Relaxed structures from a DFT study of the reaction La* + TiCl4(g) → [1 Ti in La's place, with 1 Cl adsorbed]* + LaCl3(g) at a top La atom (originally bonded to 6 O) on bare hexagonal La2O3(0001)

They can include metastable forms and reference structures, such as a clean host or a free molecule. Learned potentials proposed many of the starting structures, and made any amorphous part.

A slab (ClLa35O54Ti), relaxed in r2SCAN+rVV10 with the first 45 atoms held:
91
Lattice="11.7859 0 0 -5.893 10.2069 0 0 0 30" pbc="T T F"
O 1.963 1.134 6
O 5.891 1.134 6
O 9.82 1.134 6
O -0.001 4.536 6
O 3.927 4.536 6
O 7.856 4.536 6
O -1.966 7.938 6
O 1.963 7.938 6
O 5.891 7.938 6
La -0.001 2.267 6.603
La 3.928 2.267 6.603
La 7.856 2.267 6.603
La -1.965 5.67 6.603
La 1.963 5.67 6.603
La 5.892 5.67 6.603
La -3.93 9.072 6.603
La -0.001 9.072 6.603
La 3.928 9.072 6.603
O 3.926 0 8.106
O 7.855 0 8.106
O 11.784 0 8.106
O 1.962 3.402 8.106
O 5.891 3.402 8.106
O 9.819 3.402 8.106
O -0.002 6.805 8.106
O 3.926 6.805 8.106
O 7.855 6.805 8.106
La 1.96 1.131 9.585
La 5.888 1.131 9.585
La 9.817 1.131 9.585
La -0.005 4.533 9.585
La 3.924 4.533 9.585
La 7.853 4.533 9.585
La -1.969 7.936 9.585
La 1.96 7.936 9.585
La 5.888 7.936 9.585
O -0.004 2.265 10.241
O 3.924 2.265 10.241
O 7.853 2.265 10.241
O -1.968 5.668 10.241
O 1.96 5.668 10.241
O 5.889 5.668 10.241
O -3.933 9.07 10.241
O -0.004 9.07 10.241
O 3.924 9.07 10.241
O 5.887 1.111 12.006
O 9.883 1.16 12.013
O 0.026 4.434 12.007
O 7.769 4.552 11.977
O 1.897 7.967 11.979
O 3.98 4.591 12.074
O 5.876 7.886 12.084
O -1.939 8.001 12.071
O 1.929 1.105 12.25
La -1.98 5.625 12.638
La 3.963 2.282 12.707
La 7.876 2.276 12.665
La 1.92 5.686 12.677
La 5.948 5.655 12.719
La -3.946 8.989 12.746
La 0.017 9.107 12.715
La 3.864 9.101 12.709
La -0.039 2.275 12.783
O 8.067 0.367 14.145
O -0.185 6.378 14.124
O -3.664 6.721 14.095
O 5.891 3.177 14.247
O 9.564 3.575 14.159
O 4.112 0.11 14.269
O 2.25 3.685 14.278
O 3.28 7.128 14.298
O 5.628 9.83 14.332
O 0.012 2.324 15.447
La -1.831 7.792 15.53
La 5.992 1.152 15.632
O 0.565 8.674 15.647
La 2.049 1.074 15.727
La 7.924 4.536 15.651
La 0.006 4.653 15.681
Ti 2.201 7.723 15.731
La 9.738 1.059 15.769
La 3.867 4.481 15.751
O 5.81 5.779 15.778
La 5.824 8.126 15.914
O -3.765 8.978 15.994
O 3.942 2.243 16.419
O 7.874 2.294 16.425
O -1.949 5.672 16.438
O 1.993 6.013 16.445
O 3.484 8.782 16.454
Cl 0.025 0.25 17.845

A slab (ClLa35O54Ti), relaxed in r2SCAN+rVV10 with the first 45 atoms held:
91
Lattice="11.7859 0 0 -5.893 10.2069 0 0 0 30" pbc="T T F"
O 1.963 1.134 6
O 5.891 1.134 6
O 9.82 1.134 6
O -0.001 4.536 6
O 3.927 4.536 6
O 7.856 4.536 6
O -1.966 7.938 6
O 1.963 7.938 6
O 5.891 7.938 6
La -0.001 2.267 6.603
La 3.928 2.267 6.603
La 7.856 2.267 6.603
La -1.965 5.67 6.603
La 1.963 5.67 6.603
La 5.892 5.67 6.603
La -3.93 9.072 6.603
La -0.001 9.072 6.603
La 3.928 9.072 6.603
O 3.926 0 8.106
O 7.855 0 8.106
O 11.784 0 8.106
O 1.962 3.402 8.106
O 5.891 3.402 8.106
O 9.819 3.402 8.106
O -0.002 6.805 8.106
O 3.926 6.805 8.106
O 7.855 6.805 8.106
La 1.96 1.131 9.585
La 5.888 1.131 9.585
La 9.817 1.131 9.585
La -0.005 4.533 9.585
La 3.924 4.533 9.585
La 7.853 4.533 9.585
La -1.969 7.936 9.585
La 1.96 7.936 9.585
La 5.888 7.936 9.585
O -0.004 2.265 10.241
O 3.924 2.265 10.241
O 7.853 2.265 10.241
O -1.968 5.668 10.241
O 1.96 5.668 10.241
O 5.889 5.668 10.241
O -3.933 9.07 10.241
O -0.004 9.07 10.241
O 3.924 9.07 10.241
O 9.835 1.09 12.021
O 5.827 1.176 11.954
O 3.93 4.455 11.954
O 7.882 4.551 11.985
O 2.018 7.968 11.993
O 5.86 7.975 12.027
O 1.954 1.126 12.154
O -0.017 4.572 12.182
O -1.944 7.905 12.192
La -0.069 2.249 12.733
La 3.93 2.266 12.705
La 7.847 2.267 12.658
La -2.051 5.617 12.716
La 2.072 5.691 12.679
La 5.886 5.66 12.658
La -3.98 9.024 12.736
La 0.074 9.156 12.68
La 3.918 9.07 12.758
O 7.604 0.401 14.116
O 9.681 3.246 14.102
O 4.149 6.375 14.123
O 7.639 6.752 14.108
O 5.813 10.175 14.196
O 5.916 3.416 14.309
O 2.033 3.671 14.274
O 0.545 7.118 14.319
O -1.686 10.136 14.267
O 3.251 8.678 15.463
La 7.825 4.52 15.648
La 0.148 4.59 15.579
La -1.841 8.041 15.571
La 9.703 1.109 15.676
La 5.94 1.154 15.723
La 3.969 4.565 15.725
O -1.866 5.73 15.738
Ti 1.663 7.763 15.714
La 5.812 7.84 15.673
La 1.838 1.067 15.805
O -0.044 2.398 16.036
O -3.841 8.973 16.013
O 3.842 2.215 16.248
O 7.885 2.306 16.422
O 5.939 5.672 16.43
O 1.922 6.065 16.416
O 0.323 8.84 16.412
Cl 5.411 9.924 17.722

A slab (ClLa35O54Ti), relaxed in r2SCAN+rVV10 with the first 45 atoms held:
91
Lattice="11.7859 0 0 -5.893 10.2069 0 0 0 30" pbc="T T F"
O 1.963 1.134 6
O 5.891 1.134 6
O 9.82 1.134 6
O -0.001 4.536 6
O 3.927 4.536 6
O 7.856 4.536 6
O -1.966 7.938 6
O 1.963 7.938 6
O 5.891 7.938 6
La -0.001 2.267 6.603
La 3.928 2.267 6.603
La 7.856 2.267 6.603
La -1.965 5.67 6.603
La 1.963 5.67 6.603
La 5.892 5.67 6.603
La -3.93 9.072 6.603
La -0.001 9.072 6.603
La 3.928 9.072 6.603
O 3.926 0 8.106
O 7.855 0 8.106
O 11.784 0 8.106
O 1.962 3.402 8.106
O 5.891 3.402 8.106
O 9.819 3.402 8.106
O -0.002 6.805 8.106
O 3.926 6.805 8.106
O 7.855 6.805 8.106
La 1.96 1.131 9.585
La 5.888 1.131 9.585
La 9.817 1.131 9.585
La -0.005 4.533 9.585
La 3.924 4.533 9.585
La 7.853 4.533 9.585
La -1.969 7.936 9.585
La 1.96 7.936 9.585
La 5.888 7.936 9.585
O -0.004 2.265 10.241
O 3.924 2.265 10.241
O 7.853 2.265 10.241
O -1.968 5.668 10.241
O 1.96 5.668 10.241
O 5.889 5.668 10.241
O -3.933 9.07 10.241
O -0.004 9.07 10.241
O 3.924 9.07 10.241
O 9.835 1.085 12.01
O 5.814 1.155 11.995
O 3.907 4.458 11.995
O 7.875 4.547 12.031
O 2.021 7.97 11.952
O 5.858 7.975 12.01
O -0.012 4.558 12.116
O -1.95 7.917 12.116
O 1.972 1.138 12.224
La -0.069 2.272 12.719
La 3.961 2.287 12.707
La 7.838 2.261 12.674
La -2.013 5.642 12.698
La 2.028 5.709 12.715
La 5.877 5.657 12.675
La -3.959 9.01 12.719
La 0.065 9.108 12.715
La 3.914 9.063 12.727
O 7.639 0.364 14.135
O 4.135 6.434 14.133
O 9.735 3.049 14.214
O 7.508 6.904 14.214
O 5.94 3.433 14.259
O 0.81 7.274 14.299
O 5.8 10.15 14.257
O 1.855 3.674 14.384
O -1.78 9.975 14.386
O -1.696 5.825 15.031
La 9.688 1.131 15.65
La 5.825 7.826 15.649
La 1.892 1.091 15.666
La 5.946 1.107 15.734
La 7.837 4.526 15.725
La 3.934 4.595 15.733
La 0.066 4.524 15.824
Ti 1.713 7.792 15.814
La -1.939 8.001 15.826
O 3.346 8.736 15.763
O 3.884 2.242 16.144
O -0.031 2.235 16.303
O -3.971 9.062 16.304
O 7.83 2.309 16.418
O 5.914 5.627 16.42
O 1.909 6.058 16.474
O 0.309 8.83 16.474
Cl -2.125 5.577 17.902
